Relaxed structures: R-3m SnSb2Te4(0001) on Fd-3m Si(111)

7 cells of SnSb2Te4(0001) on 9 of Si(111), with [5-4-10] along [10-1]; the film is strained by +0.5% and +0.5% in the plane and −0.6% along its normal. The learned potential PET-MAD placed the film on the substrate, for up to three pairs of terminations. DFT then relaxed up to 6 Å on each side of the interface, with the rest of the substrate held and the rest of the film rigid, and the same atoms of each slab alone.

The interface (9 H, 28 Sb, 144 Si, 14 Sn and 56 Te atoms), relaxed in r2SCAN+rVV10:
251
Lattice="11.5209 0 0 -5.7604 9.9774 0 0 0 64.8" pbc="T T F"
H 0.012 0.006 6.538
H 3.852 0.006 6.538
H 7.692 0.006 6.538
H -1.909 3.332 6.538
H 1.932 3.332 6.538
H 5.772 3.332 6.538
H -3.829 6.657 6.538
H 0.012 6.657 6.538
H 3.852 6.657 6.538
Si 0.009 0.004 8.032
Si 3.849 0.004 8.032
Si 7.689 0.004 8.032
Si -1.911 3.33 8.032
Si 1.929 3.33 8.032
Si 5.769 3.33 8.032
Si -3.832 6.656 8.032
Si 0.009 6.656 8.032
Si 3.849 6.656 8.032
Si 1.928 1.111 8.788
Si 5.768 1.111 8.788
Si 9.608 1.111 8.788
Si 0.008 4.437 8.788
Si 3.848 4.437 8.788
Si 7.688 4.437 8.788
Si -1.912 7.763 8.788
Si 1.928 7.763 8.788
Si 5.768 7.763 8.788
Si 1.929 1.112 11.137
Si 5.77 1.112 11.137
Si 9.61 1.112 11.137
Si 0.009 4.438 11.137
Si 3.85 4.438 11.137
Si 7.69 4.438 11.137
Si -1.911 7.764 11.137
Si 1.929 7.764 11.137
Si 5.77 7.764 11.137
Si 0.01 2.22 11.917
Si 3.85 2.22 11.917
Si 7.69 2.22 11.917
Si -1.91 5.546 11.917
Si 1.93 5.546 11.917
Si 5.77 5.546 11.917
Si -3.831 8.872 11.917
Si 0.01 8.872 11.917
Si 3.85 8.872 11.917
Si 0 2.217 14.264
Si 3.84 2.217 14.264
Si 7.681 2.217 14.264
Si -1.92 5.543 14.264
Si 1.92 5.543 14.264
Si 5.76 5.543 14.264
Si -3.84 8.869 14.264
Si 0 8.869 14.264
Si 3.84 8.869 14.264
Si 0 0 15.047
Si 3.84 0 15.047
Si 7.681 0 15.047
Si -1.92 3.326 15.047
Si 1.92 3.326 15.047
Si 5.76 3.326 15.047
Si -3.84 6.652 15.047
Si 0 6.652 15.047
Si 3.84 6.652 15.047
Si 0 0 17.399
Si 3.84 0 17.399
Si 7.681 0 17.399
Si -1.92 3.326 17.399
Si 1.92 3.326 17.399
Si 5.76 3.326 17.399
Si -3.84 6.652 17.399
Si 0 6.652 17.399
Si 3.84 6.652 17.399
Si 1.92 1.109 18.183
Si 5.76 1.109 18.183
Si 9.601 1.109 18.183
Si 0 4.434 18.183
Si 3.84 4.434 18.183
Si 7.681 4.434 18.183
Si -1.92 7.76 18.183
Si 1.92 7.76 18.183
Si 5.76 7.76 18.183
Si 1.92 1.109 20.535
Si 5.76 1.109 20.535
Si 9.601 1.109 20.535
Si 0 4.434 20.535
Si 3.84 4.434 20.535
Si 7.681 4.434 20.535
Si -1.92 7.76 20.535
Si 1.92 7.76 20.535
Si 5.76 7.76 20.535
Si 0 2.217 21.319
Si 3.84 2.217 21.319
Si 7.681 2.217 21.319
Si -1.92 5.543 21.319
Si 1.92 5.543 21.319
Si 5.76 5.543 21.319
Si -3.84 8.869 21.319
Si 0 8.869 21.319
Si 3.84 8.869 21.319
Si 0 2.217 23.67
Si 3.84 2.217 23.67
Si 7.681 2.217 23.67
Si -1.92 5.543 23.67
Si 1.92 5.543 23.67
Si 5.76 5.543 23.67
Si -3.84 8.869 23.67
Si 0 8.869 23.67
Si 3.84 8.869 23.67
Si 0 0 24.454
Si 3.84 0 24.454
Si 7.681 0 24.454
Si -1.92 3.326 24.454
Si 1.92 3.326 24.454
Si 5.76 3.326 24.454
Si -3.84 6.652 24.454
Si 0 6.652 24.454
Si 3.84 6.652 24.454
Si 3.827 0.015 26.815
Si 7.699 0.013 26.814
Si 1.884 3.324 26.803
Si 5.754 3.308 26.81
Si 9.591 3.34 26.813
Si -3.821 6.65 26.812
Si 3.86 6.624 26.801
Si 0.013 6.689 26.804
Si 5.753 9.958 26.811
Si 1.888 1.112 27.598
Si 5.763 1.093 27.611
Si 9.618 1.127 27.614
Si 3.819 4.396 27.567
Si 7.66 4.432 27.607
Si -0.024 4.478 27.572
Si 5.774 7.734 27.592
Si -1.911 7.782 27.6
Si 1.966 7.77 27.566
Si 3.761 4.417 29.91
Si 0.026 4.531 29.92
Si 1.966 7.72 29.908
Si 5.834 7.758 29.946
Si 1.894 1.043 29.956
Si 5.731 1.08 29.986
Si 9.636 1.117 29.996
Si 7.653 4.466 29.983
Si -1.962 7.825 29.954
Si 3.789 2.188 30.706
Si 7.671 2.218 30.654
Si 0.029 2.316 30.667
Si 5.672 5.519 30.675
Si -1.937 5.601 30.681
Si 0.052 8.817 30.684
Si 3.896 8.847 30.673
Si 1.93 5.564 30.807
Si -3.846 8.867 30.928
Te 3.515 0.836 33.14
Te -2.924 6.37 33.133
Te 5.04 9.161 33.13
Te 0.263 3.323 33.172
Te 4.485 5.111 33.205
Te 0.875 7.861 33.176
Te 7.62 2.144 33.265
Sb 1.023 1.147 34.942
Sb 5.061 2.662 34.942
Sb -2.164 4.073 34.912
Sb 6.054 6.837 34.945
Sb -1.409 8.364 34.94
Sb 2.669 9.63 34.881
Sb 1.958 5.529 35.077
Te 5.934 0.247 36.899
Te 10.105 1.582 36.864
Te 2.716 3.101 36.946
Te 6.864 4.543 36.877
Te -0.549 5.888 36.922
Te 3.465 7.319 36.899
Te -3.883 8.774 37.014
Sn 3.522 0.693 38.809
Sn 7.637 2.118 38.809
Sn 0.231 3.543 38.809
Sn 4.345 4.969 38.809
Sn -3.061 6.394 38.809
Sn 1.054 7.819 38.809
Sn 5.168 9.245 38.809
Te 1.055 1.167 40.678
Te 5.17 2.592 40.678
Te -2.237 4.018 40.678
Te 1.878 5.443 40.678
Te 5.992 6.868 40.678
Te -1.414 8.294 40.678
Te 2.701 9.719 40.678
Sb 5.99 0.215 42.645
Sb 10.104 1.641 42.645
Sb 2.698 3.066 42.645
Sb 6.813 4.491 42.645
Sb -0.594 5.917 42.645
Sb 3.521 7.342 42.645
Sb -3.885 8.767 42.645
Te 3.523 0.69 44.288
Te 7.638 2.115 44.288
Te 0.231 3.541 44.288
Te 4.346 4.966 44.288
Te -3.06 6.391 44.288
Te 1.054 7.817 44.288
Te 5.169 9.242 44.288
Te 1.056 1.165 47.349
Te 5.17 2.591 47.349
Te -2.236 4.016 47.349
Te 1.879 5.441 47.349
Te 5.993 6.867 47.349
Te -1.413 8.292 47.349
Te 2.701 9.717 47.349
Sb 5.992 0.22 48.997
Sb 10.107 1.645 48.997
Sb 2.7 3.07 48.997
Sb 6.815 4.496 48.997
Sb -0.591 5.921 48.997
Sb 3.523 7.346 48.997
Sb -3.883 8.772 48.997
Te 3.523 0.692 50.962
Te 7.637 2.117 50.962
Te 0.231 3.542 50.962
Te 4.346 4.968 50.962
Te -3.061 6.393 50.962
Te 1.054 7.818 50.962
Te 5.169 9.244 50.962
Sn 1.054 1.168 52.831
Sn 5.168 2.593 52.831
Sn -2.238 4.019 52.831
Sn 1.877 5.444 52.831
Sn 5.991 6.869 52.831
Sn -1.415 8.294 52.831
Sn 2.7 9.72 52.831
Te 5.989 0.218 54.694
Te 10.104 1.644 54.694
Te 2.698 3.069 54.694
Te 6.812 4.494 54.694
Te -0.594 5.92 54.694
Te 3.521 7.345 54.694
Te -3.886 8.77 54.694
Sb 3.523 0.698 56.669
Sb 7.637 2.123 56.669
Sb 0.231 3.548 56.669
Sb 4.346 4.974 56.669
Sb -3.06 6.399 56.669
Sb 1.054 7.824 56.669
Sb 5.169 9.25 56.669
Te 1.053 1.169 58.322
Te 5.167 2.594 58.322
Te -2.239 4.019 58.322
Te 1.876 5.445 58.322
Te 5.99 6.87 58.322
Te -1.416 8.295 58.322
Te 2.699 9.721 58.322

The strained slab of R-3m SnSb2Te4(0001) alone (28 Sb, 14 Sn and 56 Te atoms), relaxed in r2SCAN+rVV10:
98
Lattice="11.5209 0 0 -5.7604 9.9774 0 0 0 38.4" pbc="T T F"
Te 3.536 0.713 6.7
Te 7.648 2.14 6.701
Te 0.243 3.565 6.703
Te 4.357 4.991 6.7
Te -3.049 6.414 6.7
Te 1.065 7.842 6.7
Te 5.183 9.266 6.702
Sb 1.066 1.194 8.355
Sb 5.179 2.62 8.354
Sb -2.227 4.043 8.354
Sb 1.888 5.47 8.354
Sb 6.003 6.894 8.355
Sb -1.404 8.319 8.353
Sb 2.712 9.746 8.353
Te 5.998 0.242 10.326
Te 10.114 1.665 10.326
Te 2.708 3.091 10.327
Te 6.821 4.515 10.327
Te -0.584 5.941 10.325
Te 3.53 7.367 10.327
Te -3.875 8.791 10.326
Sn 3.531 0.714 12.187
Sn 7.646 2.139 12.187
Sn 0.24 3.565 12.187
Sn 4.354 4.99 12.187
Sn -3.052 6.415 12.187
Sn 1.062 7.841 12.187
Sn 5.177 9.266 12.187
Te 1.064 1.188 14.056
Te 5.178 2.614 14.056
Te -2.228 4.039 14.056
Te 1.887 5.464 14.056
Te 6.001 6.889 14.056
Te -1.405 8.315 14.056
Te 2.71 9.74 14.056
Sb 5.998 0.236 16.023
Sb 10.113 1.662 16.023
Sb 2.707 3.087 16.023
Sb 6.821 4.512 16.023
Sb -0.585 5.938 16.023
Sb 3.53 7.363 16.023
Sb -3.876 8.789 16.023
Te 3.532 0.711 17.666
Te 7.647 2.136 17.666
Te 0.24 3.562 17.666
Te 4.355 4.987 17.666
Te -3.051 6.412 17.666
Te 1.063 7.838 17.666
Te 5.178 9.263 17.666
Te 1.064 1.187 20.727
Te 5.179 2.612 20.727
Te -2.227 4.037 20.727
Te 1.887 5.463 20.727
Te 6.002 6.888 20.727
Te -1.404 8.313 20.727
Te 2.71 9.739 20.727
Sb 6.001 0.241 22.375
Sb 10.115 1.666 22.375
Sb 2.709 3.091 22.375
Sb 6.824 4.517 22.375
Sb -0.583 5.942 22.375
Sb 3.532 7.368 22.375
Sb -3.874 8.793 22.375
Te 3.531 0.713 24.34
Te 7.646 2.138 24.34
Te 0.24 3.564 24.34
Te 4.354 4.989 24.34
Te -3.052 6.414 24.34
Te 1.063 7.84 24.34
Te 5.177 9.265 24.34
Sn 1.062 1.189 26.209
Sn 5.177 2.614 26.209
Sn -2.229 4.04 26.209
Sn 1.885 5.465 26.209
Sn 6 6.89 26.209
Sn -1.406 8.316 26.209
Sn 2.708 9.741 26.209
Te 5.998 0.24 28.072
Te 10.113 1.665 28.072
Te 2.706 3.09 28.072
Te 6.821 4.516 28.072
Te -0.585 5.941 28.072
Te 3.529 7.366 28.072
Te -3.877 8.792 28.072
Sb 3.532 0.719 30.047
Sb 7.646 2.144 30.047
Sb 0.24 3.57 30.047
Sb 4.355 4.995 30.047
Sb -3.052 6.42 30.047
Sb 1.063 7.846 30.047
Sb 5.178 9.271 30.047
Te 1.061 1.19 31.7
Te 5.176 2.615 31.7
Te -2.23 4.04 31.7
Te 1.884 5.466 31.7
Te 5.999 6.891 31.7
Te -1.407 8.316 31.7
Te 2.707 9.742 31.7
